Relaxed structures: F-43m CdSe(110) on P42/mnm SnO2(110)

3 cells of CdSe(110) on 4 of SnO2(110), with [001] along [001]; the film is strained by +4.9% and +3.7% in the plane and −3.9% along its normal. The learned potential PET-MAD placed the film on the substrate, for up to three pairs of terminations. DFT then relaxed up to 6 Å on each side of the interface, with the rest of the substrate held and the rest of the film rigid, and the same atoms of each slab alone.

The interface (33 Cd, 96 O, 33 Se and 48 Sn atoms), relaxed in r2SCAN+rVV10:
210
Lattice="6.4097 0 0 0 13.4405 0 0 0 56" pbc="T T F"
O 3.204 0 7.171
O 6.409 0 7.171
O 3.204 6.721 7.171
O 6.409 6.721 7.171
O 1.602 2.111 8.345
O 4.807 2.111 8.345
O 1.602 4.6 8.342
O 4.806 4.6 8.342
Sn 1.602 6.716 8.337
Sn 4.807 6.716 8.337
O 1.602 8.831 8.345
O 4.807 8.831 8.345
O 1.602 11.32 8.342
O 4.806 11.32 8.342
Sn 1.602 13.437 8.337
Sn 4.807 13.437 8.337
Sn 3.204 3.356 8.607
Sn 6.409 3.356 8.607
Sn 3.204 10.076 8.607
Sn 6.409 10.076 8.607
O 0.001 6.716 9.784
O 3.206 6.716 9.784
O 0.001 13.437 9.784
O 3.206 13.437 9.784
O -0.001 3.359 10.6
O 3.204 3.359 10.6
O -0.001 10.08 10.6
O 3.204 10.08 10.6
Sn 0 6.718 11.831
Sn 3.205 6.718 11.831
Sn 0 13.438 11.831
Sn 3.205 13.438 11.831
O 1.603 1.313 11.877
O 4.807 1.313 11.877
Sn 1.602 3.358 11.92
Sn 4.807 3.358 11.92
O 1.602 5.403 11.879
O 4.807 5.403 11.879
O 1.603 8.033 11.877
O 4.807 8.033 11.877
Sn 1.602 10.078 11.92
Sn 4.807 10.078 11.92
O 1.602 12.123 11.879
O 4.807 12.123 11.879
O 0 3.36 13.177
O 3.205 3.36 13.177
O 0 10.08 13.177
O 3.205 10.08 13.177
O 0 0 13.925
O 3.205 0 13.925
O 0 6.72 13.925
O 3.205 6.72 13.925
Sn 1.602 0 15.231
Sn 4.807 0 15.231
O 1.602 2.054 15.231
O 4.807 2.054 15.231
Sn 0 3.36 15.231
Sn 3.205 3.36 15.231
O 1.602 4.666 15.231
O 4.807 4.666 15.231
Sn 1.602 6.72 15.231
Sn 4.807 6.72 15.231
O 1.602 8.774 15.231
O 4.807 8.774 15.231
Sn 0 10.08 15.231
Sn 3.205 10.08 15.231
O 1.602 11.386 15.231
O 4.807 11.386 15.231
O 0 0 16.537
O 3.205 0 16.537
O 0 6.72 16.537
O 3.205 6.72 16.537
O 0 3.36 17.285
O 3.205 3.36 17.285
O 0 10.08 17.285
O 3.205 10.08 17.285
Sn 0 0 18.591
Sn 3.205 0 18.591
O 1.602 1.306 18.591
O 4.807 1.306 18.591
Sn 1.602 3.36 18.591
Sn 4.807 3.36 18.591
O 1.602 5.414 18.591
O 4.807 5.414 18.591
Sn 0 6.72 18.591
Sn 3.205 6.72 18.591
O 1.602 8.026 18.591
O 4.807 8.026 18.591
Sn 1.602 10.08 18.591
Sn 4.807 10.08 18.591
O 1.602 12.134 18.591
O 4.807 12.134 18.591
O 0 3.36 19.897
O 3.205 3.36 19.897
O 0 10.08 19.897
O 3.205 10.08 19.897
O 0 0 20.645
O 3.205 0 20.645
O 0 6.72 20.645
O 3.205 6.72 20.645
Sn 4.825 0.004 21.942
O 1.603 2.036 21.918
Sn 0.013 3.36 21.934
Sn 3.194 3.36 21.928
O 1.603 4.684 21.918
Sn 1.587 6.726 21.921
Sn 4.825 6.716 21.942
Sn 3.207 10.08 21.946
Sn 1.587 13.435 21.921
O 4.809 2.05 21.974
O 4.809 4.67 21.974
O 1.606 8.78 21.968
O 4.818 8.78 22.012
Sn 0.013 10.081 21.969
O 1.606 11.381 21.968
O 4.817 11.381 22.012
O 3.189 6.807 23.212
O 3.189 13.355 23.211
O 0.02 6.773 23.316
O 0.02 13.389 23.315
O 0.077 3.361 23.959
O 3.136 3.361 23.953
O 0.064 10.079 24.098
O 3.2 10.079 24.052
O 4.769 1.289 25.127
Sn 4.81 3.36 25.14
O 4.769 5.432 25.128
Sn 3.195 0.022 25.18
Sn 3.195 6.699 25.18
Sn 4.821 10.081 25.297
Sn 6.407 0.071 25.41
O 1.645 1.301 25.404
Sn 1.621 3.361 25.427
O 1.645 5.42 25.404
Sn 6.407 6.649 25.411
Sn 1.681 10.081 25.469
O 1.627 7.997 25.577
O 4.778 8.008 25.588
O 1.627 12.164 25.576
O 4.779 12.154 25.581
O 6.323 3.359 26.527
O 3.325 3.361 26.551
O 6.408 10.082 26.706
O 3.331 10.081 26.774
Se 5.836 0.645 28.033
Se 5.843 6.067 28.036
Cd 4.233 8.22 28.131
Cd 4.221 11.936 28.128
Cd 4.794 3.359 28.239
Se 6.083 10.081 28.587
Cd 1.221 1.124 29.937
Cd 1.225 5.564 29.937
Se 2.77 3.344 29.996
Se 2.746 7.772 30.211
Se 2.742 12.358 30.217
Cd 1.571 10.062 30.546
Se 6.012 1.172 32.093
Cd 4.396 3.339 32.136
Se 6.013 5.508 32.092
Se 5.883 10.06 32.146
Cd 4.532 7.704 32.211
Cd 4.533 12.416 32.212
Cd 1.241 1.098 34.212
Se 2.761 3.338 34.211
Cd 1.241 5.578 34.212
Se 2.761 7.818 34.211
Cd 1.241 10.058 34.212
Se 2.761 12.298 34.211
Se 5.966 1.098 36.288
Cd 4.446 3.338 36.289
Se 5.966 5.578 36.288
Cd 4.446 7.818 36.289
Se 5.966 10.058 36.288
Cd 4.446 12.298 36.289
Cd 1.241 1.098 38.366
Se 2.761 3.338 38.365
Cd 1.241 5.578 38.366
Se 2.761 7.818 38.365
Cd 1.241 10.058 38.366
Se 2.761 12.298 38.365
Se 5.966 1.098 40.443
Cd 4.446 3.338 40.443
Se 5.966 5.578 40.443
Cd 4.446 7.818 40.443
Se 5.966 10.058 40.443
Cd 4.446 12.298 40.443
Cd 1.241 1.098 42.52
Se 2.761 3.338 42.52
Cd 1.241 5.578 42.52
Se 2.761 7.818 42.52
Cd 1.241 10.058 42.52
Se 2.761 12.298 42.52
Cd 4.481 3.349 44.545
Cd 4.481 7.83 44.545
Cd 4.481 12.31 44.545
Se 6.003 1.11 44.623
Se 6.003 5.59 44.623
Se 6.003 10.07 44.623
Se 2.795 3.36 46.653
Se 2.795 7.84 46.653
Se 2.795 12.32 46.653
Cd 1.285 1.12 46.767
Cd 1.285 5.6 46.767
Cd 1.285 10.08 46.767
Cd 4.931 3.364 48.179
Cd 4.931 7.844 48.179
Cd 4.931 12.324 48.179
Se 6.099 1.123 48.858
Se 6.099 5.603 48.858
Se 6.099 10.083 48.858

The strained slab of F-43m CdSe(110) alone (33 Cd and 33 Se atoms), relaxed in r2SCAN+rVV10:
66
Lattice="6.4097 0 0 0 13.4405 0 0 0 34.56" pbc="T T F"
Se 6.117 1.106 6.792
Se 6.116 5.586 6.791
Se 6.117 10.066 6.791
Cd 4.952 3.347 7.468
Cd 4.951 7.828 7.468
Cd 4.951 12.307 7.468
Cd 1.307 1.103 8.879
Cd 1.306 5.583 8.879
Cd 1.306 10.063 8.879
Se 2.813 3.343 8.992
Se 2.813 7.823 8.993
Se 2.813 12.303 8.993
Se 6.024 1.093 11.02
Se 6.024 5.573 11.02
Se 6.024 10.053 11.02
Cd 4.502 3.332 11.098
Cd 4.502 7.812 11.098
Cd 4.502 12.293 11.098
Cd 1.261 1.08 13.123
Se 2.781 3.32 13.122
Cd 1.261 5.56 13.123
Se 2.781 7.801 13.122
Cd 1.261 10.04 13.123
Se 2.781 12.281 13.122
Se 5.986 1.08 15.199
Cd 4.466 3.32 15.2
Se 5.986 5.56 15.199
Cd 4.466 7.8 15.2
Se 5.986 10.041 15.199
Cd 4.466 12.28 15.2
Cd 1.261 1.08 17.277
Se 2.781 3.32 17.276
Cd 1.261 5.56 17.277
Se 2.781 7.801 17.276
Cd 1.261 10.04 17.277
Se 2.781 12.281 17.276
Se 5.986 1.08 19.354
Cd 4.466 3.32 19.354
Se 5.986 5.56 19.354
Cd 4.466 7.8 19.354
Se 5.986 10.041 19.354
Cd 4.466 12.28 19.354
Cd 1.261 1.08 21.431
Se 2.781 3.32 21.431
Cd 1.261 5.56 21.431
Se 2.781 7.801 21.431
Cd 1.261 10.04 21.431
Se 2.781 12.281 21.431
Se 6.023 1.092 23.534
Cd 4.501 3.332 23.456
Se 6.023 5.572 23.534
Cd 4.501 7.812 23.456
Se 6.023 10.052 23.534
Cd 4.501 12.292 23.456
Se 2.815 3.342 25.564
Se 2.815 7.822 25.564
Se 2.815 12.302 25.564
Cd 1.305 1.102 25.678
Cd 1.305 5.582 25.678
Cd 1.305 10.062 25.678
Cd 4.951 3.346 27.09
Cd 4.951 7.827 27.09
Cd 4.951 12.307 27.09
Se 6.119 1.105 27.769
Se 6.119 5.585 27.769
Se 6.119 10.066 27.769
